Relaxed structures from a DFT study of CH3C(C)CH adsorbed on Ir(111)

They can include metastable forms and reference structures, such as a clean host or a free molecule. Learned potentials proposed many of the starting structures, and made any amorphous part.

A slab (C4H4Ir96), relaxed in rev-vdW-DF2 with the first 64 atoms held:
104
Lattice="10.9144 0 0 -5.4572 9.4522 0 0 0 27.5" pbc="T T F"
Ir 1.364 0.788 6
Ir 4.093 0.788 6
Ir 6.822 0.788 6
Ir 9.55 0.788 6
Ir 0 3.151 6
Ir 2.729 3.151 6
Ir 5.457 3.151 6
Ir 8.186 3.151 6
Ir -1.364 5.514 6
Ir 1.364 5.514 6
Ir 4.093 5.514 6
Ir 6.822 5.514 6
Ir -2.729 7.877 6
Ir 0 7.877 6
Ir 2.729 7.877 6
Ir 5.457 7.877 6
Ir 0 0 8.228
Ir 2.729 0 8.228
Ir 5.457 0 8.228
Ir 8.186 0 8.228
Ir -1.364 2.363 8.228
Ir 1.364 2.363 8.228
Ir 4.093 2.363 8.228
Ir 6.822 2.363 8.228
Ir -2.729 4.726 8.228
Ir 0 4.726 8.228
Ir 2.729 4.726 8.228
Ir 5.457 4.726 8.228
Ir -4.093 7.089 8.228
Ir -1.364 7.089 8.228
Ir 1.364 7.089 8.228
Ir 4.093 7.089 8.228
Ir 0 1.575 10.456
Ir 2.729 1.575 10.456
Ir 5.457 1.575 10.456
Ir 8.186 1.575 10.456
Ir -1.364 3.938 10.456
Ir 1.364 3.938 10.456
Ir 4.093 3.938 10.456
Ir 6.822 3.938 10.456
Ir -2.729 6.301 10.456
Ir 0 6.301 10.456
Ir 2.729 6.301 10.456
Ir 5.457 6.301 10.456
Ir -4.093 8.665 10.456
Ir -1.364 8.665 10.456
Ir 1.364 8.665 10.456
Ir 4.093 8.665 10.456
Ir 1.364 0.788 12.684
Ir 4.093 0.788 12.684
Ir 6.822 0.788 12.684
Ir 9.55 0.788 12.684
Ir 0 3.151 12.684
Ir 2.729 3.151 12.684
Ir 5.457 3.151 12.684
Ir 8.186 3.151 12.684
Ir -1.364 5.514 12.684
Ir 1.364 5.514 12.684
Ir 4.093 5.514 12.684
Ir 6.822 5.514 12.684
Ir -2.729 7.877 12.684
Ir 0 7.877 12.684
Ir 2.729 7.877 12.684
Ir 5.457 7.877 12.684
Ir 0.016 0.001 14.906
Ir 2.736 -0.001 14.885
Ir 4.103 2.339 14.915
Ir 6.809 2.348 14.915
Ir 1.358 2.354 14.88
Ir 9.546 2.358 14.893
Ir -0.006 4.723 14.896
Ir 2.733 4.717 14.897
Ir 5.458 4.723 14.901
Ir 8.176 4.725 14.899
Ir -4.074 7.103 14.916
Ir -1.357 7.106 14.931
Ir 1.371 7.082 14.89
Ir 4.107 7.086 14.891
Ir 0.008 9.451 14.899
Ir 2.731 9.45 14.905
Ir -0.046 1.598 17.071
Ir 8.193 1.566 17.079
Ir 2.701 1.681 17.106
Ir -1.368 3.932 17.079
Ir 1.365 3.94 17.081
Ir 4.1 3.947 17.089
Ir 6.814 3.914 17.085
Ir -2.716 6.253 17.084
Ir 0.033 6.257 17.08
Ir 2.753 6.283 17.077
Ir 5.479 6.299 17.085
Ir 1.445 8.62 17.072
Ir 4.12 8.65 17.084
Ir 5.456 1.583 17.234
Ir -4.124 8.643 17.2
Ir -1.27 8.571 17.186
C 2.693 0.127 18.326
C 5.034 0.413 18.849
C -1.689 9.305 19.253
H 5.879 0.126 19.494
H -2.638 7.685 20.293
C -1.856 8.438 20.463
H -0.916 7.932 20.722
H -2.164 9.063 21.318

A slab (C4H4Ir96), relaxed in rev-vdW-DF2 with the first 64 atoms held:
104
Lattice="10.9144 0 0 -5.4572 9.4522 0 0 0 27.5" pbc="T T F"
Ir 1.364 0.788 6
Ir 4.093 0.788 6
Ir 6.822 0.788 6
Ir 9.55 0.788 6
Ir 0 3.151 6
Ir 2.729 3.151 6
Ir 5.457 3.151 6
Ir 8.186 3.151 6
Ir -1.364 5.514 6
Ir 1.364 5.514 6
Ir 4.093 5.514 6
Ir 6.822 5.514 6
Ir -2.729 7.877 6
Ir 0 7.877 6
Ir 2.729 7.877 6
Ir 5.457 7.877 6
Ir 0 0 8.228
Ir 2.729 0 8.228
Ir 5.457 0 8.228
Ir 8.186 0 8.228
Ir -1.364 2.363 8.228
Ir 1.364 2.363 8.228
Ir 4.093 2.363 8.228
Ir 6.822 2.363 8.228
Ir -2.729 4.726 8.228
Ir 0 4.726 8.228
Ir 2.729 4.726 8.228
Ir 5.457 4.726 8.228
Ir -4.093 7.089 8.228
Ir -1.364 7.089 8.228
Ir 1.364 7.089 8.228
Ir 4.093 7.089 8.228
Ir 0 1.575 10.456
Ir 2.729 1.575 10.456
Ir 5.457 1.575 10.456
Ir 8.186 1.575 10.456
Ir -1.364 3.938 10.456
Ir 1.364 3.938 10.456
Ir 4.093 3.938 10.456
Ir 6.822 3.938 10.456
Ir -2.729 6.301 10.456
Ir 0 6.301 10.456
Ir 2.729 6.301 10.456
Ir 5.457 6.301 10.456
Ir -4.093 8.665 10.456
Ir -1.364 8.665 10.456
Ir 1.364 8.665 10.456
Ir 4.093 8.665 10.456
Ir 1.364 0.788 12.684
Ir 4.093 0.788 12.684
Ir 6.822 0.788 12.684
Ir 9.55 0.788 12.684
Ir 0 3.151 12.684
Ir 2.729 3.151 12.684
Ir 5.457 3.151 12.684
Ir 8.186 3.151 12.684
Ir -1.364 5.514 12.684
Ir 1.364 5.514 12.684
Ir 4.093 5.514 12.684
Ir 6.822 5.514 12.684
Ir -2.729 7.877 12.684
Ir 0 7.877 12.684
Ir 2.729 7.877 12.684
Ir 5.457 7.877 12.684
Ir 1.364 2.356 14.898
Ir 4.098 2.355 14.893
Ir 6.824 2.359 14.902
Ir 9.548 2.36 14.906
Ir -2.731 4.743 14.913
Ir -0.008 4.725 14.892
Ir 2.734 4.724 14.899
Ir 5.462 4.735 14.914
Ir -4.087 7.096 14.904
Ir -1.377 7.078 14.905
Ir 1.364 7.082 14.909
Ir 4.105 7.088 14.923
Ir -2.714 9.445 14.874
Ir 0.002 9.434 14.898
Ir 2.738 9.437 14.901
Ir 5.459 9.441 14.901
Ir 5.454 1.543 17.079
Ir 8.195 1.54 17.08
Ir -0.004 1.627 17.079
Ir 2.74 1.553 17.071
Ir -1.35 3.926 17.087
Ir 1.371 3.929 17.084
Ir 4.082 3.894 17.073
Ir 6.831 3.854 17.067
Ir -0.019 6.288 17.084
Ir 2.687 6.264 17.083
Ir 1.382 8.645 17.081
Ir -4.068 8.74 17.126
Ir -1.371 8.652 17.071
Ir 5.436 6.181 17.206
Ir -2.722 6.301 17.24
Ir 4.067 8.678 17.239
C 5.544 7.972 18.394
C 6.967 6.059 18.851
C 5.842 6.87 19.273
H 7.148 5.177 19.486
H 3.973 6.858 20.329
C 5.014 6.54 20.478
H 5.034 5.462 20.692
H 5.414 7.078 21.353

A slab (C4H4Ir96), relaxed in rev-vdW-DF2 with the first 64 atoms held:
104
Lattice="10.9144 0 0 -5.4572 9.4522 0 0 0 27.5" pbc="T T F"
Ir 1.364 0.788 6
Ir 4.093 0.788 6
Ir 6.822 0.788 6
Ir 9.55 0.788 6
Ir 0 3.151 6
Ir 2.729 3.151 6
Ir 5.457 3.151 6
Ir 8.186 3.151 6
Ir -1.364 5.514 6
Ir 1.364 5.514 6
Ir 4.093 5.514 6
Ir 6.822 5.514 6
Ir -2.729 7.877 6
Ir 0 7.877 6
Ir 2.729 7.877 6
Ir 5.457 7.877 6
Ir 0 0 8.228
Ir 2.729 0 8.228
Ir 5.457 0 8.228
Ir 8.186 0 8.228
Ir -1.364 2.363 8.228
Ir 1.364 2.363 8.228
Ir 4.093 2.363 8.228
Ir 6.822 2.363 8.228
Ir -2.729 4.726 8.228
Ir 0 4.726 8.228
Ir 2.729 4.726 8.228
Ir 5.457 4.726 8.228
Ir -4.093 7.089 8.228
Ir -1.364 7.089 8.228
Ir 1.364 7.089 8.228
Ir 4.093 7.089 8.228
Ir 0 1.575 10.456
Ir 2.729 1.575 10.456
Ir 5.457 1.575 10.456
Ir 8.186 1.575 10.456
Ir -1.364 3.938 10.456
Ir 1.364 3.938 10.456
Ir 4.093 3.938 10.456
Ir 6.822 3.938 10.456
Ir -2.729 6.301 10.456
Ir 0 6.301 10.456
Ir 2.729 6.301 10.456
Ir 5.457 6.301 10.456
Ir -4.093 8.665 10.456
Ir -1.364 8.665 10.456
Ir 1.364 8.665 10.456
Ir 4.093 8.665 10.456
Ir 1.364 0.788 12.684
Ir 4.093 0.788 12.684
Ir 6.822 0.788 12.684
Ir 9.55 0.788 12.684
Ir 0 3.151 12.684
Ir 2.729 3.151 12.684
Ir 5.457 3.151 12.684
Ir 8.186 3.151 12.684
Ir -1.364 5.514 12.684
Ir 1.364 5.514 12.684
Ir 4.093 5.514 12.684
Ir 6.822 5.514 12.684
Ir -2.729 7.877 12.684
Ir 0 7.877 12.684
Ir 2.729 7.877 12.684
Ir 5.457 7.877 12.684
Ir 1.364 2.361 14.902
Ir 4.099 2.357 14.896
Ir 6.824 2.358 14.901
Ir 9.547 2.364 14.902
Ir -2.707 4.734 14.912
Ir 0.007 4.734 14.906
Ir 2.73 4.723 14.891
Ir 5.469 4.724 14.89
Ir -4.075 7.089 14.904
Ir -1.352 7.083 14.889
Ir 1.362 7.093 14.91
Ir 4.094 7.089 14.904
Ir -5.451 9.447 14.894
Ir -2.715 9.445 14.911
Ir 0.008 9.436 14.914
Ir 2.726 9.442 14.899
Ir 0.003 1.569 17.079
Ir 2.732 1.584 17.08
Ir 5.469 1.596 17.081
Ir 8.187 1.552 17.08
Ir -1.344 3.901 17.079
Ir 1.39 3.921 17.087
Ir 4.114 3.925 17.078
Ir 6.84 3.927 17.08
Ir 2.799 6.263 17.078
Ir 5.475 6.288 17.08
Ir -4.126 8.684 17.075
Ir -1.381 8.728 17.138
Ir 4.102 8.658 17.077
Ir 0.109 6.247 17.24
Ir -2.789 6.266 17.186
Ir 1.39 8.673 17.203
C -1.436 7.021 18.367
C 0.663 7.647 18.814
C -0.75 7.978 19.174
H 1.354 7.329 19.606
C -1.198 8.691 20.406
H -2.285 8.847 20.397
H 4.76 0.214 20.489
H -0.934 8.095 21.297
